Relaxed structures from a DFT study of these cases:
- Mo(CO)6 adsorbed on a full inhibitor layer of benzotriazole (bound by benzotriazole + NH2* → C6H4N3* + NH3; 3.4 per nm²) on amorphous Si3N4 with 4.3 NH2 and 4.3 NH per nm²
- the reaction [C6H4N3]* + Mo(CO)6 → [C6H4N3]Mo(CO)5* + CO at a full inhibitor layer of benzotriazole (bound by benzotriazole + NH2* → C6H4N3* + NH3; 3.4 per nm²) on amorphous Si3N4 with 4.3 NH2 and 4.3 NH per nm²
- the reaction Mo(CO)6 → Mo(CO)5* + CO at a full inhibitor layer of benzotriazole (bound by benzotriazole + NH2* → C6H4N3* + NH3; 3.4 per nm²) on amorphous Si3N4 with 4.3 NH2 and 4.3 NH per nm²
- Mo(CO)6 adsorbed on a full inhibitor layer of benzotriazole (bound by benzotriazole + NH2* → C6H4N3* + NH3; 3.4 per nm²), less one molecule per cell, on amorphous Si3N4 with 4.3 NH2 and 4.3 NH per nm²
- the reaction [C6H4N3]* + Mo(CO)6 → [C6H4N3]Mo(CO)5* + CO at a full inhibitor layer of benzotriazole (bound by benzotriazole + NH2* → C6H4N3* + NH3; 3.4 per nm²), less one molecule per cell, on amorphous Si3N4 with 4.3 NH2 and 4.3 NH per nm²
- the reaction Mo(CO)6 → Mo(CO)5* + CO at a full inhibitor layer of benzotriazole (bound by benzotriazole + NH2* → C6H4N3* + NH3; 3.4 per nm²), less one molecule per cell, on amorphous Si3N4 with 4.3 NH2 and 4.3 NH per nm²
- the reaction Mo(CO)6 → MoC6O6(NH2)* (in which the surface's Si-N bond parts, with what it took from the surface in brackets) at a full inhibitor layer of benzotriazole (bound by benzotriazole + NH2* → C6H4N3* + NH3; 3.4 per nm²), less one molecule per cell, on amorphous Si3N4 with 4.3 NH2 and 4.3 NH per nm²

They can include metastable forms and reference structures, such as a clean host or a free molecule. Learned potentials proposed many of the starting structures, and made any amorphous part.

A slab (C23H34MoN52O5Si31), relaxed in r2SCAN+rVV10 with the first 39 atoms held:
146
Lattice="10.7284 0 0 0.5929 10.8538 0 0 0 30" pbc="T T F"
H 2.188 4.547 6
H 5.754 2.33 6.18
H 10.494 4.261 6.169
H 3.997 7.335 6.398
H 6.981 8.052 6.417
H 3.483 2.948 6.589
H 6.258 10.457 6.727
H 5.228 4.859 6.786
Si 1.007 4.577 6.898
H 1.956 8.568 7.009
H 10.335 1.802 7.178
N 3.734 6.919 7.282
Si 5.192 1.868 7.478
N 3.711 2.662 7.536
N 8.811 6.255 7.483
H 2.967 10.382 7.474
N 5.474 0.144 7.553
H 8.732 0.884 7.606
H 11.187 8.916 7.608
N 0.959 6.191 7.706
Si 7.428 7.49 7.714
N 8.138 0.096 7.828
Si 4.791 5.75 7.882
Si 2.231 7.385 7.867
N 10.335 8.554 8.019
N 1.193 3.546 8.275
Si 10.277 6.88 8.401
N 3.258 10.443 8.433
Si 10.619 2.415 8.501
N 6.178 6.616 8.522
Si 6.697 0.455 8.707
N 6.376 2.136 8.839
Si 2.889 3.427 8.774
Si 9.291 9.658 8.783
Si 8.696 4.95 8.914
N 7.897 8.588 8.904
N 9.094 3.269 8.985
N 3.942 4.813 9.137
N 2.371 7.853 9.543
Si 2.275 0.804 9.616
N 0.554 1.152 9.567
Si 3.484 9.262 9.634
Si 7.497 3.024 9.843
N 9.798 5.96 9.786
N 7.268 4.734 9.884
N 3.078 2.284 10.023
N 4.98 8.638 10.032
Si 6.637 8.917 10.034
Si 6.416 6.19 10.213
N 7.098 10.532 10.339
N 9.648 10.563 10.302
Si 3.914 5.101 10.818
N 3.455 10.571 10.791
Si 10.541 0.268 10.897
Si 1.952 7.084 11.11
N 7.034 7.58 11.075
N 5 6.289 11.231
N 2.292 5.345 11.278
Si 10.018 5.76 11.45
N 7.779 2.446 11.464
Si 8.429 10.364 11.494
N 4.639 3.814 11.642
Si 4.687 7.938 11.638
N 0.983 9.668 11.563
Si 3.658 2.462 11.652
N 11.095 7.066 11.743
N 10.505 4.12 11.834
N 3.026 8 12.146
N 4.744 1.272 12.244
Si 4.393 10.696 12.246
N 10.514 1.358 12.289
Si 9.425 2.76 12.31
Si 1.424 4.248 12.325
N 8.959 8.873 12.296
Si 10.634 8.596 12.413
H 4.982 4.186 12.518
N 8.664 6.002 12.472
Si 7.953 7.522 12.469
Si 6.458 1.742 12.566
N 2.217 2.733 12.628
N 5.286 9.258 12.627
Si 2.129 9.371 12.845
N 7.399 0.374 12.909
Si 1.305 1.368 13.23
H 8.749 5.499 13.349
N 2.954 10.832 13.268
H 5.361 9.119 13.63
H 7.863 10.614 13.709
N 0.826 8.881 13.844
N 8.992 3.156 13.917
N 1.357 5.108 13.916
N 6.234 2.745 14.001
H 5.31 3.157 14.062
H 6.944 3.479 14.062
N 7.234 7.599 14.121
H 9.701 3.699 14.407
H 8.744 2.368 14.504
N 10.933 5.444 14.492
N 2.464 5.499 14.537
N 6.564 6.569 14.649
H 0.825 8.425 14.742
N 1.019 1.564 14.996
N 7.644 8.54 14.981
N 0.689 2.73 15.56
C 0.58 6.109 15.596
C 2.001 6.156 15.621
O 4.967 10.145 15.623
C 5.055 0.207 15.758
N 1.262 0.553 15.838
O 8.927 0.061 16.041
C 7.959 0.676 16.007
C 6.526 6.862 15.966
Mo 6.258 1.791 16.209
C 7.212 8.09 16.174
H 9.449 6.686 16.566
C 10.53 6.734 16.586
C 2.674 6.858 16.634
H 3.752 6.93 16.649
C 4.572 2.844 16.699
C 7.512 3.301 16.794
C 0.707 2.466 16.878
H 5.436 5.229 16.886
C 1.066 1.1 17.046
C 5.965 6.157 17.043
O 3.645 3.389 17.094
O 8.257 4.087 17.166
C 7.372 8.623 17.466
C 0.482 7.406 17.573
C 1.901 7.466 17.593
H 7.916 9.541 17.635
H 10.945 4.344 17.862
C 0.476 3.3 17.987
C 6.226 1.163 18.065
C 1.192 0.532 18.327
C 6.12 6.698 18.295
H 10.654 7.914 18.352
H 2.388 8.013 18.391
H 2.064 10.347 18.447
C 6.82 7.915 18.504
O 6.208 0.794 19.159
C 0.604 2.726 19.226
H 5.703 6.182 19.151
C 0.957 1.359 19.396
H 6.919 8.293 19.514
H 0.438 3.33 20.11
H 1.047 0.971 20.403

A slab (C18H34N52Si31), relaxed in r2SCAN+rVV10 with the first 39 atoms held:
135
Lattice="10.7284 0 0 0.5929 10.8538 0 0 0 27.5" pbc="T T F"
H 2.188 4.547 6
H 5.754 2.33 6.18
H 10.494 4.261 6.169
H 3.997 7.335 6.398
H 6.981 8.052 6.417
H 3.483 2.948 6.589
H 6.258 10.457 6.727
H 5.228 4.859 6.786
Si 1.007 4.577 6.898
H 1.956 8.568 7.009
H 10.335 1.802 7.178
N 3.734 6.919 7.282
Si 5.192 1.868 7.478
N 3.711 2.662 7.536
N 8.811 6.255 7.483
H 2.967 10.382 7.474
N 5.474 0.144 7.553
H 8.732 0.884 7.605
H 11.187 8.916 7.608
N 0.959 6.191 7.706
Si 7.428 7.49 7.714
N 8.138 0.096 7.828
Si 4.791 5.75 7.882
Si 2.231 7.385 7.867
N 10.335 8.554 8.019
N 1.193 3.546 8.275
Si 10.277 6.88 8.401
N 3.258 10.443 8.433
Si 10.619 2.415 8.501
N 6.178 6.616 8.522
Si 6.697 0.455 8.707
N 6.376 2.136 8.839
Si 2.889 3.427 8.774
Si 9.291 9.658 8.783
Si 8.696 4.95 8.914
N 7.897 8.588 8.904
N 9.094 3.269 8.985
N 3.942 4.813 9.137
N 2.371 7.853 9.543
Si 2.263 0.797 9.615
N 0.541 1.141 9.566
Si 3.482 9.262 9.636
Si 7.499 3.024 9.846
N 9.805 5.956 9.785
N 7.272 4.737 9.889
N 3.079 2.265 9.999
N 4.977 8.636 10.023
Si 6.635 8.924 10.033
Si 6.42 6.193 10.213
N 7.099 10.533 10.34
N 9.642 10.525 10.315
Si 3.928 5.098 10.824
N 3.426 10.566 10.807
Si 10.526 0.259 10.898
Si 1.955 7.081 11.106
N 7.041 7.588 11.08
N 5.01 6.292 11.241
N 2.296 5.346 11.267
Si 10.032 5.749 11.447
N 7.796 2.446 11.459
Si 8.417 10.357 11.511
Si 3.678 2.447 11.617
N 4.641 3.799 11.603
Si 4.691 7.942 11.635
N 0.965 9.674 11.607
N 10.517 4.114 11.836
N 11.099 7.059 11.751
N 3.029 8.002 12.139
N 4.746 1.264 12.239
N 10.497 1.351 12.279
Si 9.419 2.758 12.31
Si 1.443 4.228 12.291
Si 4.384 10.704 12.256
Si 10.634 8.579 12.439
N 8.95 8.867 12.36
H 5.087 4.039 12.484
N 8.698 6.003 12.48
Si 7.956 7.502 12.475
Si 6.46 1.777 12.581
N 2.219 2.707 12.564
N 5.276 9.271 12.606
N 7.389 0.385 12.907
Si 2.131 9.359 12.854
Si 1.292 1.381 13.181
H 8.579 5.373 13.266
N 2.94 10.831 13.31
H 5.624 9.195 13.558
H 7.876 10.666 13.737
N 6.186 2.851 13.864
N 9.011 3.183 13.914
N 1.459 5.046 13.918
N 0.852 8.815 13.874
N 7.182 7.458 14.131
H 6.892 3.495 14.191
H 5.316 2.858 14.372
H 9.693 3.794 14.364
N 2.583 5.56 14.395
H 8.781 2.415 14.532
N 0.371 5.194 14.674
N 7.024 6.283 14.74
H 0.921 8.196 14.667
N 0.912 1.781 14.896
N 6.962 8.539 14.888
N 10.618 1.251 15.566
N 1.761 2.535 15.598
C 2.209 6.108 15.569
C 0.817 5.874 15.747
C 6.675 6.612 15.996
C 6.628 8.03 16.089
H 3.995 7.055 16.365
C 2.941 6.854 16.507
C 10.795 1.712 16.818
C 1.237 2.522 16.836
C 10.858 6.36 16.872
H 6.439 4.715 17.03
H 9.798 6.176 17.006
C 6.401 5.795 17.107
C 6.282 8.667 17.293
H 6.231 9.746 17.363
C 2.252 7.33 17.598
C 0.866 7.083 17.78
H 9.138 0.903 17.966
C 10.024 1.525 17.979
C 1.654 3.176 18.009
H 2.528 3.815 18.011
C 6.078 6.436 18.277
H 2.776 7.922 18.338
C 6.016 7.852 18.367
H 11.107 7.488 18.659
C 10.453 2.165 19.117
C 0.885 2.984 19.13
H 5.853 5.852 19.162
H 5.748 8.297 19.318
H 9.892 2.049 20.036
H 1.161 3.474 20.056

A slab (C18H34N52Si31), relaxed in r2SCAN+rVV10 with the first 39 atoms held:
135
Lattice="10.7284 0 0 0.5929 10.8538 0 0 0 27.5" pbc="T T F"
H 2.188 4.547 6
H 5.754 2.33 6.18
H 10.494 4.261 6.169
H 3.997 7.335 6.398
H 6.981 8.052 6.417
H 3.483 2.948 6.589
H 6.258 10.457 6.727
H 5.228 4.859 6.786
Si 1.007 4.577 6.898
H 1.956 8.568 7.009
H 10.335 1.802 7.178
N 3.734 6.919 7.282
Si 5.192 1.868 7.478
N 3.711 2.662 7.536
N 8.811 6.255 7.483
H 2.967 10.382 7.474
N 5.474 0.144 7.553
H 8.732 0.884 7.605
H 11.187 8.916 7.608
N 0.959 6.191 7.706
Si 7.428 7.49 7.714
N 8.138 0.096 7.828
Si 4.791 5.75 7.882
Si 2.231 7.385 7.867
N 10.335 8.554 8.019
N 1.193 3.546 8.275
Si 10.277 6.88 8.401
N 3.258 10.443 8.433
Si 10.619 2.415 8.501
N 6.178 6.616 8.522
Si 6.697 0.455 8.707
N 6.376 2.136 8.839
Si 2.889 3.427 8.774
Si 9.291 9.658 8.783
Si 8.696 4.95 8.914
N 7.897 8.588 8.904
N 9.094 3.269 8.985
N 3.942 4.813 9.137
N 2.371 7.853 9.543
Si 2.264 0.797 9.615
N 0.541 1.139 9.562
Si 3.482 9.262 9.636
Si 7.499 3.024 9.846
N 9.805 5.956 9.785
N 7.272 4.737 9.887
N 3.075 2.267 10.003
N 4.977 8.635 10.023
Si 6.634 8.924 10.033
Si 6.42 6.194 10.213
N 7.099 10.533 10.34
N 9.643 10.525 10.314
Si 3.928 5.098 10.824
N 3.427 10.566 10.807
Si 10.527 0.258 10.895
Si 1.955 7.081 11.105
N 7.042 7.589 11.08
N 5.011 6.291 11.242
N 2.297 5.346 11.265
Si 10.031 5.75 11.447
N 7.797 2.448 11.459
Si 8.418 10.359 11.511
Si 3.675 2.448 11.622
N 4.64 3.799 11.604
Si 4.69 7.941 11.636
N 0.966 9.674 11.607
N 11.098 7.06 11.748
N 10.518 4.117 11.837
N 3.028 8.001 12.14
N 4.745 1.265 12.242
N 10.498 1.353 12.27
Si 9.421 2.759 12.309
Si 1.443 4.231 12.294
Si 4.385 10.703 12.257
Si 10.635 8.58 12.438
N 8.952 8.869 12.36
H 5.086 4.038 12.486
N 8.695 6.001 12.477
Si 7.959 7.503 12.475
Si 6.46 1.779 12.58
N 2.219 2.709 12.576
N 5.275 9.27 12.606
N 7.391 0.388 12.907
Si 2.132 9.359 12.855
Si 1.289 1.379 13.18
H 8.598 5.389 13.279
N 2.94 10.832 13.309
H 5.65 9.201 13.549
H 7.88 10.669 13.736
N 6.19 2.858 13.86
N 9.021 3.178 13.918
N 1.461 5.059 13.914
N 0.853 8.811 13.872
N 7.198 7.464 14.14
H 6.903 3.492 14.19
H 5.329 2.856 14.382
H 9.696 3.795 14.369
N 2.598 5.531 14.402
H 8.79 2.409 14.534
N 0.373 5.245 14.661
H 0.918 8.197 14.67
N 7.087 6.297 14.773
N 0.866 1.749 14.891
N 6.952 8.552 14.881
N 10.588 1.139 15.515
N 1.622 2.565 15.628
C 2.235 6.085 15.577
C 0.834 5.902 15.741
C 6.743 6.637 16.027
C 6.648 8.054 16.095
H 4.052 6.948 16.399
C 2.989 6.79 16.53
C 10.675 1.607 16.773
C 1.047 2.506 16.843
C 10.885 6.402 16.866
H 9.818 6.26 16.989
H 6.581 4.752 17.094
C 6.505 5.83 17.154
C 6.293 8.701 17.293
H 6.205 9.779 17.347
C 2.31 7.279 17.621
H 9.037 0.666 17.845
C 0.914 7.086 17.788
C 9.87 1.355 17.898
C 1.358 3.187 18.033
H 2.178 3.893 18.075
C 6.17 6.48 18.316
H 2.852 7.838 18.375
C 6.063 7.895 18.382
H 0.436 7.498 18.668
C 10.194 2.023 19.054
C 0.557 2.931 19.119
H 5.971 5.904 19.212
H 5.791 8.346 19.329
H 9.6 1.862 19.946
H 0.752 3.441 20.055

A slab (C24H34MoN52O6Si31), relaxed in r2SCAN+rVV10 with the first 39 atoms held:
148
Lattice="10.7284 0 0 0.5929 10.8538 0 0 0 30" pbc="T T F"
H 2.188 4.547 6
H 5.754 2.33 6.18
H 10.494 4.261 6.169
H 3.997 7.335 6.398
H 6.981 8.052 6.417
H 3.483 2.948 6.589
H 6.258 10.457 6.727
H 5.228 4.859 6.786
Si 1.007 4.577 6.898
H 1.956 8.568 7.009
H 10.335 1.802 7.178
N 3.734 6.919 7.282
Si 5.192 1.868 7.478
N 3.711 2.662 7.536
N 8.811 6.255 7.483
H 2.967 10.382 7.474
N 5.474 0.144 7.553
H 8.732 0.884 7.606
H 11.187 8.916 7.608
N 0.959 6.191 7.706
Si 7.428 7.49 7.714
N 8.138 0.096 7.828
Si 4.791 5.75 7.882
Si 2.231 7.385 7.867
N 10.335 8.554 8.019
N 1.193 3.546 8.275
Si 10.277 6.88 8.401
N 3.258 10.443 8.433
Si 10.619 2.415 8.501
N 6.178 6.616 8.522
Si 6.697 0.455 8.707
N 6.376 2.136 8.839
Si 2.889 3.427 8.774
Si 9.291 9.658 8.783
Si 8.696 4.95 8.914
N 7.897 8.588 8.904
N 9.094 3.269 8.985
N 3.942 4.813 9.137
N 2.371 7.853 9.543
Si 2.257 0.795 9.619
N 0.535 1.133 9.561
Si 3.482 9.262 9.638
Si 7.5 3.024 9.837
N 9.814 5.951 9.775
N 7.271 4.737 9.883
N 3.057 2.272 10.016
N 4.977 8.636 10.025
Si 6.634 8.926 10.03
Si 6.421 6.193 10.209
N 7.098 10.534 10.341
N 9.641 10.513 10.321
Si 3.928 5.095 10.824
N 3.426 10.565 10.813
Si 10.52 0.262 10.901
Si 1.965 7.08 11.108
N 7.031 7.592 11.074
N 5.015 6.283 11.24
N 2.307 5.346 11.291
N 7.801 2.442 11.442
Si 10.053 5.751 11.432
Si 8.413 10.353 11.521
Si 3.664 2.438 11.636
N 4.623 3.791 11.608
Si 4.709 7.937 11.638
N 0.962 9.689 11.636
N 11.107 7.067 11.74
N 10.55 4.118 11.81
N 3.04 7.995 12.143
N 4.746 1.262 12.246
N 10.495 1.371 12.266
Si 9.422 2.785 12.282
Si 1.454 4.223 12.315
Si 4.394 10.696 12.262
N 8.71 5.996 12.438
Si 10.632 8.575 12.446
N 8.945 8.859 12.37
H 5.062 4.041 12.488
Si 7.956 7.484 12.463
Si 6.465 1.79 12.567
N 2.217 2.688 12.626
N 5.284 9.266 12.616
N 7.382 0.393 12.907
Si 2.139 9.342 12.864
Si 1.276 1.345 13.197
H 8.569 5.325 13.19
N 2.947 10.82 13.32
H 5.656 9.193 13.561
N 6.226 2.922 13.817
N 8.983 3.361 13.819
H 7.878 10.694 13.75
H 6.779 3.759 13.937
N 0.864 8.775 13.883
N 1.475 4.97 13.977
N 7.141 7.358 14.082
H 5.359 2.938 14.332
H 9.675 3.922 14.312
H 8.445 2.787 14.447
N 2.631 5.183 14.593
H 0.968 8.082 14.611
N 0.373 5.288 14.661
N 7.028 6.155 14.657
N 0.663 1.537 14.922
N 6.989 8.406 14.895
N 10.136 1.221 15.158
O 5.436 0.51 15.338
C 2.267 5.685 15.793
C 0.847 5.755 15.833
C 4.524 0.864 15.947
N 1.278 2.237 15.917
C 6.793 6.437 15.949
O 2.988 9.034 16.028
C 6.763 7.85 16.099
C 9.851 1.775 16.349
C 3.114 10.083 16.469
C 9.909 9.256 16.556
H 7.769 1.262 16.691
C 0.276 2.45 16.811
H 6.678 4.504 16.941
H 4.121 6.035 16.87
C 3.04 6.086 16.892
C 10.896 6.244 16.961
H 9.813 6.294 16.987
C 8.64 1.79 17.062
C 6.649 5.581 17.056
Mo 3 1.053 17.259
O 10.689 9.677 17.253
C 6.585 8.443 17.358
H 6.589 9.516 17.475
C 0.239 3.196 18.002
C 0.946 6.637 18.024
C 2.361 6.552 17.992
C 3.734 2.791 18.053
C 8.624 2.518 18.226
C 6.48 6.181 18.28
H 1.102 3.745 18.353
C 6.446 7.594 18.429
C 4.186 0.223 18.547
O 4.262 3.664 18.578
C 9.772 3.22 18.679
C 1.64 0.7 18.765
H 7.716 2.57 18.815
H 2.922 6.877 18.861
H 0.47 7.028 18.916
H 6.359 5.563 19.162
H 6.314 8.013 19.419
O 5.464 10.641 19.373
H 9.696 3.8 19.591
O 1.013 0.352 19.656

A slab (C23H34MoN52O5Si31), relaxed in r2SCAN+rVV10 with the first 39 atoms held:
146
Lattice="10.7284 0 0 0.5929 10.8538 0 0 0 30" pbc="T T F"
H 2.188 4.547 6
H 5.754 2.33 6.18
H 10.494 4.261 6.169
H 3.997 7.335 6.398
H 6.981 8.052 6.417
H 3.483 2.948 6.589
H 6.258 10.457 6.727
H 5.228 4.859 6.786
Si 1.007 4.577 6.898
H 1.956 8.568 7.009
H 10.335 1.802 7.178
N 3.734 6.919 7.282
Si 5.192 1.868 7.478
N 3.711 2.662 7.536
N 8.811 6.255 7.483
H 2.967 10.382 7.474
N 5.474 0.144 7.553
H 8.732 0.884 7.606
H 11.187 8.916 7.608
N 0.959 6.191 7.706
Si 7.428 7.49 7.714
N 8.138 0.096 7.828
Si 4.791 5.75 7.882
Si 2.231 7.385 7.867
N 10.335 8.554 8.019
N 1.193 3.546 8.275
Si 10.277 6.88 8.401
N 3.258 10.443 8.433
Si 10.619 2.415 8.501
N 6.178 6.616 8.522
Si 6.697 0.455 8.707
N 6.376 2.136 8.839
Si 2.889 3.427 8.774
Si 9.291 9.658 8.783
Si 8.696 4.95 8.914
N 7.897 8.588 8.904
N 9.094 3.269 8.985
N 3.942 4.813 9.137
N 2.371 7.853 9.543
Si 2.26 0.796 9.618
N 0.537 1.133 9.557
Si 3.482 9.262 9.637
Si 7.5 3.024 9.838
N 9.813 5.952 9.776
N 7.27 4.736 9.882
N 3.057 2.274 10.017
N 4.977 8.638 10.028
Si 6.634 8.926 10.03
Si 6.42 6.192 10.21
N 7.098 10.535 10.341
N 9.641 10.518 10.318
Si 3.926 5.095 10.824
N 3.431 10.566 10.81
Si 10.522 0.26 10.894
Si 1.963 7.081 11.109
N 7.03 7.592 11.074
N 5.013 6.284 11.239
N 2.306 5.346 11.296
N 7.803 2.444 11.445
Si 10.05 5.752 11.435
Si 8.414 10.357 11.518
Si 3.664 2.44 11.638
N 4.623 3.793 11.608
Si 4.707 7.936 11.639
N 0.968 9.684 11.62
N 11.105 7.068 11.74
N 10.546 4.119 11.815
N 3.04 7.995 12.145
N 4.748 1.264 12.247
N 10.497 1.367 12.259
Si 9.426 2.781 12.285
Si 1.451 4.225 12.323
Si 4.397 10.697 12.259
N 8.701 5.995 12.436
Si 10.633 8.58 12.44
N 8.947 8.863 12.36
H 5.07 4.042 12.485
Si 7.957 7.49 12.46
Si 6.467 1.792 12.568
N 2.217 2.692 12.629
N 5.288 9.265 12.619
N 7.384 0.395 12.907
Si 2.138 9.345 12.86
Si 1.277 1.343 13.189
H 8.582 5.342 13.205
N 2.95 10.822 13.313
H 5.619 9.185 13.577
H 7.878 10.691 13.747
N 6.229 2.926 13.815
N 9.002 3.329 13.838
H 6.796 3.752 13.942
N 0.856 8.799 13.876
N 1.448 4.974 13.985
N 7.164 7.39 14.09
H 5.363 2.95 14.33
H 9.681 3.91 14.324
H 8.479 2.743 14.469
N 2.582 5.156 14.65
N 0.331 5.371 14.601
N 6.947 6.188 14.635
H 0.935 8.155 14.649
N 0.665 1.525 14.91
N 7.12 8.428 14.931
N 10.169 1.131 15.182
O 5.439 0.534 15.367
C 2.185 5.722 15.81
C 0.771 5.866 15.775
N 1.259 2.288 15.868
C 6.753 6.455 15.937
O 3.081 9.031 15.94
C 4.517 0.884 15.964
C 6.855 7.862 16.124
C 9.879 1.693 16.37
C 3.141 10.077 16.401
H 7.841 1.066 16.78
C 0.267 2.462 16.782
C 10.792 6.46 16.835
H 9.715 6.58 16.798
H 6.473 4.513 16.879
C 2.922 6.133 16.932
C 6.541 5.586 17.022
H 3.998 6.022 16.97
C 8.684 1.661 17.11
Mo 2.957 1.04 17.24
C 6.734 8.434 17.4
H 6.822 9.501 17.548
C 0.203 3.262 17.935
C 0.808 6.871 17.915
C 2.216 6.695 17.968
C 3.644 2.78 18.077
C 8.643 2.443 18.239
H 1.034 3.886 18.239
C 6.433 6.166 18.263
C 6.522 7.571 18.449
C 4.122 0.184 18.529
C 9.748 3.241 18.634
O 4.139 3.664 18.614
C 1.535 0.645 18.674
H 7.742 2.467 18.841
H 2.749 7.035 18.848
H 11.04 7.341 18.756
H 6.264 5.537 19.129
O 5.393 10.576 19.346
H 6.425 7.973 19.45
O 0.85 0.272 19.511
H 9.647 3.863 19.515
